Relaxed structures from a DFT study of SiMe4 adsorbed on bare Ni(111)

They can include metastable forms and reference structures, such as a clean host or a free molecule. Learned potentials proposed many of the starting structures, and made any amorphous part.

A slab (C4H12Ni64Si, net moment 50.3 μB), relaxed in r2SCAN+rVV10 with the first 32 atoms held:
81
Lattice="9.8011 0 0 -4.9006 8.488 0 0 0 27" pbc="T T F"
Ni 0 1.415 5
Ni 2.45 1.415 5
Ni 4.901 1.415 5
Ni 7.351 1.415 5
Ni -1.225 3.537 5
Ni 1.225 3.537 5
Ni 3.675 3.537 5
Ni 6.126 3.537 5
Ni -2.45 5.659 5
Ni 0 5.659 5
Ni 2.45 5.659 5
Ni 4.901 5.659 5
Ni -3.675 7.781 5
Ni -1.225 7.781 5
Ni 1.225 7.781 5
Ni 3.675 7.781 5
Ni 1.225 0.707 7.001
Ni 3.675 0.707 7.001
Ni 6.126 0.707 7.001
Ni 8.576 0.707 7.001
Ni 0 2.829 7.001
Ni 2.45 2.829 7.001
Ni 4.901 2.829 7.001
Ni 7.351 2.829 7.001
Ni -1.225 4.951 7.001
Ni 1.225 4.951 7.001
Ni 3.675 4.951 7.001
Ni 6.126 4.951 7.001
Ni -2.45 7.073 7.001
Ni 0 7.073 7.001
Ni 2.45 7.073 7.001
Ni 4.901 7.073 7.001
Ni -1.212 2.114 8.992
Ni 1.238 2.113 8.991
Ni 3.688 2.115 8.993
Ni 6.138 2.114 8.992
Ni -2.437 4.237 8.993
Ni 0.012 4.237 8.994
Ni 2.463 4.235 8.99
Ni 4.913 4.236 8.993
Ni -3.662 6.359 8.991
Ni -1.212 6.358 8.994
Ni 1.237 6.359 8.992
Ni 3.69 6.359 8.99
Ni -4.888 8.48 8.993
Ni -2.438 8.48 8.99
Ni 0.012 8.481 8.991
Ni 2.464 8.48 8.992
Ni 0.02 1.403 10.979
Ni 2.469 1.401 10.978
Ni 4.921 1.402 10.979
Ni 7.371 1.404 10.979
Ni -1.207 3.523 10.978
Ni 1.244 3.52 10.972
Ni 3.697 3.524 10.983
Ni 6.147 3.524 10.98
Ni -2.432 5.646 10.979
Ni 0.019 5.647 10.988
Ni 2.472 5.647 10.963
Ni 4.925 5.646 10.974
Ni -3.654 7.768 10.978
Ni -1.206 7.771 10.978
Ni 1.243 7.773 10.972
Ni 3.696 7.77 10.983
H 0.521 5.648 13.293
H 3.111 4.051 13.361
H 3.19 7.099 13.38
C 0.477 5.633 14.394
C 3.083 4.044 14.461
C 3.154 7.097 14.479
H -0.108 4.756 14.68
H -0.07 6.527 14.705
H 2.564 3.131 14.763
H 4.117 3.981 14.81
H 4.188 7.111 14.835
H 2.674 8.029 14.788
Si 2.221 5.588 15.082
C 2.164 5.577 16.953
H 1.623 4.706 17.328
H 1.665 6.47 17.339
H 3.171 5.551 17.378

A slab (C4H12Ni64Si, net moment 50.3 μB), relaxed in r2SCAN+rVV10 with the first 32 atoms held:
81
Lattice="9.8011 0 0 -4.9006 8.488 0 0 0 27" pbc="T T F"
Ni 0 1.415 5
Ni 2.45 1.415 5
Ni 4.901 1.415 5
Ni 7.351 1.415 5
Ni -1.225 3.537 5
Ni 1.225 3.537 5
Ni 3.675 3.537 5
Ni 6.126 3.537 5
Ni -2.45 5.659 5
Ni 0 5.659 5
Ni 2.45 5.659 5
Ni 4.901 5.659 5
Ni -3.675 7.781 5
Ni -1.225 7.781 5
Ni 1.225 7.781 5
Ni 3.675 7.781 5
Ni 1.225 0.707 7.001
Ni 3.675 0.707 7.001
Ni 6.126 0.707 7.001
Ni 8.576 0.707 7.001
Ni 0 2.829 7.001
Ni 2.45 2.829 7.001
Ni 4.901 2.829 7.001
Ni 7.351 2.829 7.001
Ni -1.225 4.951 7.001
Ni 1.225 4.951 7.001
Ni 3.675 4.951 7.001
Ni 6.126 4.951 7.001
Ni -2.45 7.073 7.001
Ni 0 7.073 7.001
Ni 2.45 7.073 7.001
Ni 4.901 7.073 7.001
Ni -1.212 2.113 8.991
Ni 1.238 2.116 8.994
Ni 3.687 2.115 8.993
Ni 6.138 2.114 8.992
Ni -2.438 4.237 8.991
Ni 0.012 4.236 8.994
Ni 2.462 4.237 8.994
Ni 4.912 4.237 8.992
Ni -3.663 6.359 8.992
Ni -1.213 6.359 8.99
Ni 1.238 6.358 8.991
Ni 3.688 6.358 8.99
Ni -4.889 8.48 8.99
Ni -2.438 8.48 8.993
Ni 0.012 8.48 8.992
Ni 2.463 8.48 8.991
Ni 0.021 1.399 10.975
Ni 2.471 1.402 10.98
Ni 4.919 1.403 10.979
Ni 7.368 1.399 10.977
Ni -1.209 3.523 10.975
Ni 1.245 3.524 10.986
Ni 3.696 3.524 10.979
Ni 6.141 3.525 10.976
Ni -2.434 5.649 10.976
Ni 2.471 5.65 10.977
Ni 4.919 5.647 10.979
Ni 0.02 5.65 10.972
Ni -3.657 7.77 10.979
Ni -1.206 7.772 10.978
Ni 1.245 7.769 10.978
Ni 3.695 7.769 10.978
H 7.855 3.054 13.301
H 0.962 4.066 13.333
H -1.321 6.053 13.416
C 7.865 3.015 14.402
C 0.96 3.975 14.43
C -1.324 6.002 14.515
H 8.158 1.999 14.68
H 1.31 2.969 14.674
H 6.835 3.175 14.732
H 1.694 4.693 14.808
H -2.341 6.229 14.845
H -0.664 6.796 14.875
Si -0.765 4.308 15.083
C -0.764 4.233 16.954
H -0.44 3.253 17.312
H -1.763 4.419 17.355
H -0.092 4.982 17.38

A slab (C4H12Ni64Si, net moment 50.3 μB), relaxed in r2SCAN+rVV10 with the first 32 atoms held:
81
Lattice="9.8011 0 0 -4.9006 8.488 0 0 0 27" pbc="T T F"
Ni 0 1.415 5
Ni 2.45 1.415 5
Ni 4.901 1.415 5
Ni 7.351 1.415 5
Ni -1.225 3.537 5
Ni 1.225 3.537 5
Ni 3.675 3.537 5
Ni 6.126 3.537 5
Ni -2.45 5.659 5
Ni 0 5.659 5
Ni 2.45 5.659 5
Ni 4.901 5.659 5
Ni -3.675 7.781 5
Ni -1.225 7.781 5
Ni 1.225 7.781 5
Ni 3.675 7.781 5
Ni 1.225 0.707 7.001
Ni 3.675 0.707 7.001
Ni 6.126 0.707 7.001
Ni 8.576 0.707 7.001
Ni 0 2.829 7.001
Ni 2.45 2.829 7.001
Ni 4.901 2.829 7.001
Ni 7.351 2.829 7.001
Ni -1.225 4.951 7.001
Ni 1.225 4.951 7.001
Ni 3.675 4.951 7.001
Ni 6.126 4.951 7.001
Ni -2.45 7.073 7.001
Ni 0 7.073 7.001
Ni 2.45 7.073 7.001
Ni 4.901 7.073 7.001
Ni -1.212 2.114 8.991
Ni 1.238 2.114 8.989
Ni 3.688 2.114 8.991
Ni 6.139 2.114 8.992
Ni -2.437 4.237 8.992
Ni 0.013 4.237 8.993
Ni 2.463 4.237 8.993
Ni 4.913 4.237 8.992
Ni -3.662 6.359 8.991
Ni -1.212 6.359 8.992
Ni 1.238 6.358 8.998
Ni 3.688 6.359 8.992
Ni -4.887 8.481 8.989
Ni -2.438 8.481 8.99
Ni 0.013 8.48 8.991
Ni 2.464 8.48 8.991
Ni 0.021 1.403 10.978
Ni 2.47 1.403 10.978
Ni 4.92 1.406 10.977
Ni 7.372 1.406 10.977
Ni -1.207 3.522 10.977
Ni 1.246 3.52 10.974
Ni 3.698 3.522 10.977
Ni 6.146 3.525 10.979
Ni -2.434 5.647 10.976
Ni 0.018 5.645 10.984
Ni 2.474 5.645 10.985
Ni 4.925 5.646 10.976
Ni -3.655 7.77 10.978
Ni -1.209 7.772 10.973
Ni 1.245 7.773 10.979
Ni 3.699 7.772 10.973
H -0.306 5.65 13.269
H 2.806 5.653 13.26
H 1.242 8.268 13.371
C -0.275 5.572 14.368
C 2.78 5.57 14.359
C 1.254 8.211 14.47
H -0.298 4.506 14.61
H 2.802 4.503 14.596
H -1.197 6.027 14.738
H 3.706 6.021 14.726
H 5.275 0.266 14.825
H 7.045 0.262 14.806
Si 1.255 6.425 15.031
C 1.263 6.343 16.902
H 1.262 5.308 17.253
H 0.383 6.837 17.322
H 2.148 6.833 17.315

A slab (C4H12Ni64Si, net moment 39.6 μB), relaxed in rev-vdW-DF2 with the first 32 atoms held:
81
Lattice="9.8913 0 0 -4.9457 8.5661 0 0 0 27.2484" pbc="T T F"
Ni 0 1.428 5.046
Ni 2.472 1.428 5.046
Ni 4.946 1.428 5.046
Ni 7.419 1.428 5.046
Ni -1.236 3.57 5.046
Ni 1.236 3.57 5.046
Ni 3.709 3.57 5.046
Ni 6.182 3.57 5.046
Ni -2.473 5.711 5.046
Ni 0 5.711 5.046
Ni 2.473 5.711 5.046
Ni 4.946 5.711 5.046
Ni -3.709 7.853 5.046
Ni -1.236 7.853 5.046
Ni 1.236 7.853 5.046
Ni 3.709 7.853 5.046
Ni 1.236 0.714 7.065
Ni 3.709 0.714 7.065
Ni 6.182 0.714 7.065
Ni 8.655 0.714 7.065
Ni 0 2.855 7.065
Ni 2.472 2.855 7.065
Ni 4.946 2.855 7.065
Ni 7.419 2.855 7.065
Ni -1.236 4.997 7.065
Ni 1.236 4.997 7.065
Ni 3.709 4.997 7.065
Ni 6.182 4.997 7.065
Ni -2.473 7.138 7.065
Ni 0 7.138 7.065
Ni 2.473 7.138 7.065
Ni 4.946 7.138 7.065
Ni -1.233 2.139 9.078
Ni 1.24 2.139 9.079
Ni 3.713 2.139 9.079
Ni 6.186 2.139 9.078
Ni -2.469 4.281 9.08
Ni 0.003 4.281 9.081
Ni 2.476 4.281 9.079
Ni 4.949 4.281 9.078
Ni -3.706 6.422 9.078
Ni -1.233 6.422 9.08
Ni 1.24 6.422 9.078
Ni 3.712 6.423 9.078
Ni -4.943 8.563 9.078
Ni -2.47 8.564 9.078
Ni 0.004 8.564 9.078
Ni 2.477 8.563 9.078
Ni 0.004 1.425 11.075
Ni 2.476 1.426 11.078
Ni 4.948 1.426 11.078
Ni 7.42 1.424 11.075
Ni -1.234 3.565 11.079
Ni 1.242 3.566 11.075
Ni 3.712 3.566 11.078
Ni 6.182 3.566 11.073
Ni -2.473 5.71 11.078
Ni 0.004 5.71 11.079
Ni 2.477 5.708 11.075
Ni 4.946 5.708 11.075
Ni -3.707 7.852 11.075
Ni -1.234 7.854 11.073
Ni 1.239 7.852 11.075
Ni 3.712 7.85 11.077
H -1.279 3.252 13.483
H -2.824 5.922 13.472
H 0.264 5.919 13.477
C -1.282 3.264 14.592
C -2.816 5.922 14.582
C 0.253 5.921 14.587
H -0.391 2.707 14.923
H 7.716 2.707 14.917
H 1.181 5.429 14.918
H 6.145 5.43 14.909
H -2.853 6.975 14.904
H 0.289 6.974 14.907
Si -1.283 5.038 15.223
C -1.287 5.045 17.105
H -2.177 4.533 17.502
H -0.399 4.533 17.507
H -1.288 6.073 17.498

A slab (C4H12Ni64Si, net moment 39.7 μB), relaxed in vdW-DF2 with the first 32 atoms held:
81
Lattice="10.2343 0 0 -5.1172 8.8632 0 0 0 28.1934" pbc="T T F"
Ni 0 1.478 5.221
Ni 2.558 1.478 5.221
Ni 5.118 1.478 5.221
Ni 7.676 1.478 5.221
Ni -1.279 3.693 5.221
Ni 1.279 3.693 5.221
Ni 3.837 3.693 5.221
Ni 6.397 3.693 5.221
Ni -2.558 5.909 5.221
Ni 0 5.909 5.221
Ni 2.558 5.909 5.221
Ni 5.118 5.909 5.221
Ni -3.837 8.125 5.221
Ni -1.279 8.125 5.221
Ni 1.279 8.125 5.221
Ni 3.837 8.125 5.221
Ni 1.279 0.738 7.31
Ni 3.837 0.738 7.31
Ni 6.397 0.738 7.31
Ni 8.955 0.738 7.31
Ni 0 2.954 7.31
Ni 2.558 2.954 7.31
Ni 5.118 2.954 7.31
Ni 7.676 2.954 7.31
Ni -1.279 5.17 7.31
Ni 1.279 5.17 7.31
Ni 3.837 5.17 7.31
Ni 6.397 5.17 7.31
Ni -2.558 7.386 7.31
Ni 0 7.386 7.31
Ni 2.558 7.386 7.31
Ni 5.118 7.386 7.31
Ni -0.001 0.001 9.393
Ni 2.558 0.002 9.392
Ni 5.117 0.002 9.392
Ni 7.676 0.001 9.393
Ni -1.28 2.217 9.392
Ni 1.279 2.217 9.393
Ni 3.837 2.217 9.394
Ni 6.396 2.217 9.393
Ni -2.559 4.433 9.393
Ni 0 4.433 9.393
Ni 2.559 4.433 9.393
Ni 5.117 4.433 9.393
Ni -3.839 6.649 9.392
Ni -1.28 6.649 9.392
Ni 1.28 6.649 9.391
Ni 3.837 6.649 9.392
Ni -0.002 1.481 11.461
Ni 2.556 1.481 11.463
Ni 5.114 1.482 11.463
Ni 7.672 1.481 11.461
Ni -1.282 3.696 11.461
Ni 1.279 3.696 11.459
Ni 3.835 3.696 11.464
Ni 6.392 3.696 11.46
Ni -2.563 5.915 11.458
Ni -0.001 5.915 11.458
Ni 2.558 5.912 11.46
Ni 5.113 5.912 11.46
Ni -3.841 8.13 11.46
Ni -1.282 8.132 11.457
Ni 1.277 8.13 11.46
Ni 3.835 8.129 11.463
H -1.247 3.509 14.142
H -2.842 6.205 14.133
H 0.302 6.235 14.125
C -1.243 3.537 15.239
C -2.816 6.204 15.23
C 0.282 6.232 15.222
H -0.352 2.997 15.575
H 8.113 2.981 15.582
H 6.507 5.709 15.576
H 1.205 5.752 15.563
H -2.855 7.248 15.557
H 0.305 7.276 15.551
Si -1.257 5.328 15.866
C -1.252 5.343 17.762
H -1.259 6.366 18.148
H -2.129 4.83 18.166
H -0.364 4.844 18.16
